Relaxed crystal structures

Mg2Hg (Pnma), relaxed in PBE:
{"group": "Pnma", "cell": {"a": 6.236, "b": 4.673, "c": 8.901}, "sites": [["Mg", "4c", 0.0451, 0.25, 0.2102], ["Mg", "4c", 0.1777, 0.25, 0.5594], ["Hg", "4c", 0.2146, 0.25, 0.8832]]}

CsNaPt (Pnma), relaxed in PBE:
{"group": "Pnma", "cell": {"a": 8.517, "b": 4.996, "c": 9.003}, "sites": [["Cs", "4c", 0.0146, 0.25, 0.1785], ["Na", "4c", 0.1407, 0.25, 0.5699], ["Pt", "4c", 0.2923, 0.25, 0.8914]]}

NaBaBi (Pnma), relaxed in PBE:
{"group": "Pnma", "cell": {"a": 8.765, "b": 5.201, "c": 9.887}, "sites": [["Ba", "4c", 0.0279, 0.25, 0.189], ["Na", "4c", 0.1407, 0.25, 0.5638], ["Bi", "4c", 0.2593, 0.25, 0.8858]]}

CsBaIr (Pnma), relaxed in PBE:
{"group": "Pnma", "cell": {"a": 8.96, "b": 5.244, "c": 8.998}, "sites": [["Cs", "4c", 0.029, 0.25, 0.1621], ["Ba", "4c", 0.1469, 0.25, 0.5813], ["Ir", "4c", 0.3054, 0.25, 0.8946]]}
